Relaxed structures: amorphous Fe62B18Co15Si5

A learned potential made each cell by melting and quenching, and DFT then relaxed it at 0 K.

A cell of the glass, with its volume free (B17Co15Fe61Si5), relaxed in r2SCAN:
98
Lattice="10.1217 0 0 0 10.1217 0 0 0 10.1217" pbc="T T T"
Co 3.722 1.505 0.179
B 1.732 1.983 0.195
Fe 8.061 4.29 0.315
Fe 5.624 3.325 0.505
Fe 0.623 7.742 0.461
Fe 8.105 1.963 0.62
Co 0.503 3.592 0.655
Fe 2.926 3.678 0.705
Fe 3.125 7.828 0.756
Fe 7.385 9.789 0.902
Co 6.358 5.696 1.02
Fe 5.618 8.236 1.217
Fe 0.017 0.729 1.328
Fe 9.343 6.016 1.545
Co 4.082 5.622 1.62
Co 3.932 9.981 1.739
Fe 5.874 1.242 1.891
Si 9.098 8.69 1.969
Fe 1.81 6.323 2.16
Fe 2.232 1.617 2.321
B 7.807 4.988 2.284
Co 1.472 9.1 2.319
Fe 7.167 3.135 2.616
Fe 4.48 3.34 2.625
Fe 9.743 2.845 2.666
B 5.395 6.721 2.727
Fe 7.484 7.074 2.813
B 0.369 5.099 2.984
Fe 8.381 0.764 3.121
Fe 2.113 4.029 3.065
Fe 3.966 8.133 3.104
B 0.552 0.828 3.336
Fe 6.316 9.452 3.427
Fe 9.999 7.298 3.56
Fe 6.255 5.092 3.695
Fe 4.352 1.123 3.755
B 6.534 1.606 3.956
Co 8.775 5.005 4.022
Fe 3.755 5.686 3.981
B 3.185 2.729 4.22
Si 2.042 7.862 4.168
B 0.366 3.938 4.297
Co 2.281 10.11 4.478
Co 1.253 2.222 4.7
Fe 5.729 7.364 4.698
Fe 8.379 2.682 4.837
Fe 1.23 5.784 4.843
Co 8.189 8.247 4.777
Co 5.242 3.255 4.897
B 7.41 6.224 5.018
Fe 9.918 10.069 5.043
Fe 4.537 9.408 5.23
B 5.604 1.255 5.422
Fe 7.523 0.546 5.531
Fe 2.825 4.151 5.89
B 6.531 8.852 5.875
Fe 5.368 5.509 6.006
Fe 3.202 6.967 5.986
Fe 9.257 6.409 6.061
B 1.536 0.782 6.231
Fe 3.686 1.754 6.196
Fe 0.879 8.111 6.194
Fe 0.012 4.041 6.313
Fe 7.611 4.488 6.267
B 1.616 2.567 6.65
Fe 9.748 1.663 6.801
B 4.754 3.78 6.83
Fe 7.11 7.1 6.983
Co 8.451 9.126 7.014
Fe 6.415 2.481 7.058
Fe 3.003 9.571 7.073
Fe 5.678 0.131 7.216
Fe 4.927 7.921 7.242
Si 1.365 5.859 7.277
Fe 3.789 5.507 7.817
Co 0.553 9.794 7.765
B 4.148 1.049 8.227
Fe 2.166 1.404 8.229
Fe 9.677 7.488 8.171
Fe 7.915 0.936 8.311
Fe 8.802 3.356 8.337
Si 8.197 5.602 8.318
Fe 1.389 3.63 8.445
Co 6.122 4.618 8.474
Fe 2.335 7.761 8.45
Fe 3.934 3.219 8.607
Si 6.627 8.847 8.925
B 6.969 2.792 9.13
Fe 0.001 1.612 9.281
Fe 4.179 9.331 9.257
Fe 0.102 5.536 9.396
Co 4.967 6.921 9.441
Fe 5.858 1.053 9.536
Fe 9.235 9.438 9.59
B 4.549 4.94 9.8
Fe 2.438 5.72 9.76
Fe 7.969 7.262 10.115
Fe 1.872 9.927 10.101

A cell of the glass, with its volume free (B19Co15Fe63Si5), relaxed in r2SCAN:
102
Lattice="10.2526 0 0 0 10.2526 0 0 0 10.2526" pbc="T T T"
Co 1.926 1.896 0.064
Fe 6.32 9.14 0.172
B 0.326 3.205 0.36
Co 9.863 1.338 0.503
B 9.283 7.096 0.515
Fe 1.381 7.266 0.493
Co 3.887 5.902 0.745
Si 6.031 6.703 0.726
Fe 5.559 4.276 0.815
Fe 1.826 4.693 0.818
Si 3.841 2.613 1.044
Fe 7.654 2.752 1.123
Fe 8.133 0.159 1.488
B 1.183 0.582 1.517
Fe 5.689 1.027 1.501
Fe 7.903 5.422 1.567
Fe 2.855 9.497 1.59
Fe 7.742 7.882 1.692
Fe 0.117 9.124 1.803
Fe 9.613 3.859 2.061
Fe 4.899 8.206 2.186
Fe 1.529 2.514 2.255
Fe 10.243 6.593 2.348
B 6.545 9.513 2.433
Fe 2.923 6.61 2.612
B 1.532 8.119 2.782
Fe 3.75 4.248 2.884
Fe 5.923 5.99 2.956
Fe 9.836 0.936 3.229
Co 3.909 1.865 3.16
Fe 6.154 3.551 3.166
Fe 1.339 4.676 3.245
Si 8.635 9.043 3.422
Fe 1.864 0.314 3.535
Fe 7.371 0.922 3.596
B 8.086 4.519 3.638
Fe 5.004 10.134 3.678
Fe 8.268 6.652 3.77
Fe 3.114 8.682 4.049
B 5.649 1.808 4.211
Co 9.937 3.159 4.203
Fe 6.511 8.315 4.277
Fe 1.324 6.659 4.438
Co 2.185 2.75 4.547
B 5.032 4.904 4.514
Fe 0.401 8.856 4.589
Fe 4.567 6.918 4.81
Fe 7.547 2.995 5.043
Fe 3.013 5.079 5.109
Fe 9.509 5.288 5.146
B 9.065 1.664 5.152
B 1.101 4.267 5.325
Fe 3.48 0.965 5.426
Fe 4.788 3.131 5.449
Fe 6.904 5.323 5.458
Fe 8.542 10.004 5.459
B 2.023 9.717 5.623
Fe 0.755 1.102 5.721
Fe 6.298 0.832 5.92
Co 4.63 9.214 5.94
Fe 8.344 7.667 6.015
Co 2.377 7.862 6.132
B 6.731 9.117 6.206
Si 0.226 7.183 6.437
Fe 9.991 3.229 6.636
Fe 4.763 5.24 6.743
Co 6.212 7.33 6.82
Fe 2.561 3.14 6.871
Co 1.381 5.388 6.994
Fe 8.593 1.362 7.193
Fe 6.794 3.263 7.347
Fe 0.168 9.439 7.268
B 4.659 3.374 7.504
Si 4.033 7.605 7.522
Fe 4.567 1.398 7.555
Fe 8.803 5.22 7.551
Co 2.7 9.904 7.608
B 6.675 5.496 7.664
B 6.597 1.149 7.933
Fe 7.93 9.319 7.935
Co 0.732 1.501 8.118
Fe 5.515 9.432 8.191
Fe 1.841 7.661 8.392
B 2.685 1.516 8.493
B 5.311 4.436 8.731
Fe 9.854 7.219 8.686
Fe 1.071 3.772 8.793
Fe 3.097 5.544 8.783
B 9.492 0.443 8.878
Fe 5.328 6.439 8.924
Fe 8.974 2.914 9.073
Co 3.563 3.259 9.147
B 1.097 5.799 9.133
Fe 7.583 7.1 9.131
Fe 5.838 2.391 9.526
Fe 7.301 4.669 9.502
Co 7.596 0.846 9.607
Fe 1.343 9.812 9.736
Fe 4.029 0.474 9.874
Fe 3.795 8.152 10.016
Fe 9.143 9.033 10.016
Co 9.685 5.172 10.16

A cell of the glass, with its volume free (B17Co15Fe61Si5), relaxed in r2SCAN:
98
Lattice="10.1387 0 0 0 10.1387 0 0 0 10.1387" pbc="T T T"
Fe 7.356 1.587 0.135
B 3.843 8.295 0.341
Fe 9.37 7.013 0.385
Fe 1.452 0.594 0.622
Fe 3.883 3.974 0.68
Fe 3.249 6.409 0.749
Fe 6.664 4.023 0.752
B 8.394 5.124 0.759
Fe 7.669 8.913 0.777
Si 0.307 4.773 0.947
Fe 5.171 1.927 1.011
Fe 7 6.538 1.166
Co 3.817 0.186 1.431
Fe 0.894 2.637 1.737
Co 2.403 8.639 1.657
Fe 9.138 0.848 1.824
Co 8.811 3.415 1.779
Fe 10.131 8.779 1.857
Co 5.044 8.005 1.975
Fe 5.044 5.553 2.175
Fe 1.152 6.676 2.196
Fe 6.123 10.081 2.228
Fe 3.13 2.359 2.409
B 5.283 3.448 2.384
Fe 7.091 2.234 2.508
Si 2.715 4.91 2.605
Fe 8.877 5.9 2.745
B 6.493 6.771 3.129
Fe 8.046 8.239 3.139
Fe 1.478 0.546 3.15
Co 0.592 4.435 3.383
Fe 6.886 4.582 3.439
B 1.42 8.509 3.447
Fe 3.21 7.269 3.586
Fe 5.077 1.7 3.686
Fe 3.721 9.662 3.803
Si 7.616 0.383 3.869
B 1.316 2.512 3.853
Fe 9.366 2.257 3.994
Co 5.806 8.563 4.23
Fe 9.846 9.628 4.239
Fe 4.408 4.099 4.257
Fe 0.269 7.088 4.571
Co 5.118 6.316 4.65
Fe 2.938 1.749 4.902
Fe 7.07 2.516 4.921
Fe 2.377 5.518 4.942
Fe 7.518 6.536 4.962
Fe 8.957 4.613 5.088
B 8.884 8.212 5.302
Fe 1.879 8.987 5.427
Fe 5.715 0.285 5.706
Fe 0.96 3.505 5.693
Fe 0.721 1.159 5.861
B 3.164 3.82 5.943
Fe 8.403 0.537 5.984
Fe 6.314 4.467 5.955
B 0.512 5.54 6.02
Fe 4.139 8.11 6.102
Fe 4.857 2.545 6.219
Fe 7.198 8.582 6.347
Co 4.232 5.561 6.714
Fe 3.456 0.282 6.759
B 6.785 1.817 6.838
Fe 8.739 2.807 6.778
Co 9.024 6.736 6.753
B 7.935 5.027 6.976
Co 1.369 7.108 7.105
Fe 9.983 9.047 7.144
Si 2.497 2.348 7.268
Fe 6.231 6.61 7.341
Co 2.046 4.813 7.38
B 2.187 8.892 7.561
B 9.598 1.047 7.726
B 0.442 2.577 7.68
Co 5.523 9.053 7.817
Fe 9.842 4.723 7.94
Fe 4.101 3.706 8.11
Co 7.644 0.474 8.187
Fe 6.891 3.48 8.189
Fe 1.363 0.608 8.331
Fe 5.317 1.377 8.29
Fe 3.516 7.198 8.404
B 9.885 7.095 8.506
Fe 7.968 8.113 8.661
Fe 7.759 5.674 8.996
B 3.163 5.179 9.112
Fe 3.481 9.637 9.059
Co 5.257 5.347 9.348
Fe 1.591 3.441 9.414
B 5.373 3.082 9.536
Fe 1.332 5.999 9.466
Fe 1.325 8.384 9.543
Co 3.317 1.826 9.603
Fe 9.47 2.495 9.564
Fe 5.632 7.602 9.692
Fe 9.475 9.993 9.659
Si 5.732 9.947 9.994

A cell of the glass, with its volume free (B19Co15Fe63Si5), relaxed in r2SCAN:
102
Lattice="10.2426 0 0 0 10.2426 0 0 0 10.2426" pbc="T T T"
Fe 3.71 0.857 0.094
Co 9.623 2.514 0.099
Fe 6.494 5.683 0.079
Fe 2.237 7.605 0.185
Fe 1.821 2.304 0.295
Fe 2.545 5.215 0.737
B 1.942 9.975 0.69
Fe 7.245 3.346 0.819
Fe 6.07 0.938 0.859
B 4.573 5.036 0.855
B 8.088 1.392 1.013
Fe 0.037 6.77 0.985
Fe 10.114 0.444 1.082
Fe 6.32 8.711 1.065
Fe 4.266 3.028 1.264
Fe 0.279 4.305 1.267
Fe 4.64 6.959 1.701
Fe 8.426 5.472 1.876
B 6.874 6.897 1.907
Fe 3.721 9.321 1.91
B 0.539 2.203 2.053
Fe 8.703 8.361 2.094
Fe 1.132 8.641 2.123
B 4.408 1.123 2.2
Fe 6.075 4.882 2.278
Fe 2.24 0.968 2.357
Co 8.887 2.529 2.504
Fe 2.016 3.518 2.533
Co 7.766 0.165 2.635
B 5.671 10.184 2.628
Fe 1.643 6.107 2.932
Fe 6.243 2.08 2.986
Fe 3.799 5.076 3.017
Co 5.99 8.313 3.372
Fe 10.199 0.107 3.455
Co 9.779 6.909 3.51
Fe 3.895 2.619 3.645
Co 3.268 7.778 3.619
B 2.183 9.539 3.589
Fe 9.91 4.504 3.935
Fe 7.582 6.466 3.922
B 5.526 4.016 4.031
Fe 7.58 3.978 3.976
Fe 4.11 0.155 4.126
Fe 0.716 2.242 4.292
Co 5.297 6.217 4.428
Fe 8.371 1.627 4.672
Fe 8.544 8.898 4.693
Fe 6.431 10.183 4.729
Fe 1.931 4.228 4.806
Fe 0.907 8.27 4.796
B 0.715 6.089 4.965
Fe 1.953 0.267 5.329
Co 5.959 2.363 5.328
Co 4.259 4.347 5.439
Si 4.663 8.347 5.351
Fe 2.724 6.391 5.475
Fe 3.246 2.167 5.802
Fe 6.82 7.671 5.906
Fe 9.884 0.169 5.989
Fe 9.045 6.624 6.023
Co 8.668 3.625 6.066
Fe 6.694 4.999 6.159
Fe 4.656 0.399 6.545
B 0.998 6.985 6.558
Fe 0.919 2.361 6.721
Fe 0.489 4.909 6.684
Fe 2.742 8.582 6.694
Fe 7.224 0.768 6.821
B 9.059 1.78 6.816
Fe 4.593 6.266 6.962
Si 2.721 4.134 7.101
Fe 5.041 3.218 7.34
Co 0.408 8.728 7.343
B 1.384 0.346 7.355
B 8.642 5.155 7.489
Fe 5.317 8.466 7.625
Fe 8.202 8.829 7.78
Fe 7.147 6.523 8.099
Fe 2.933 1.702 8.164
Si 9.51 3.211 8.189
Fe 2.228 6.302 8.19
B 5.597 5.096 8.326
B 3.892 9.917 8.344
Fe 7.192 3.898 8.403
Fe 9.93 6.703 8.403
Co 9.91 0.693 8.492
B 3.338 8.055 8.528
Co 5.921 0.157 8.819
Fe 1.294 3.991 8.96
Co 2.05 9.66 9.004
Fe 7.748 1.692 9.089
Fe 3.798 4.106 9.236
B 6.55 8.402 9.254
Fe 4.466 6.49 9.439
Si 5.47 2.43 9.466
Fe 8.946 4.981 9.734
B 0.93 5.754 9.81
Si 10.205 8.769 9.788
Co 4.441 8.814 9.985
Fe 8.088 9.849 10.114
Fe 8.154 7.381 10.187
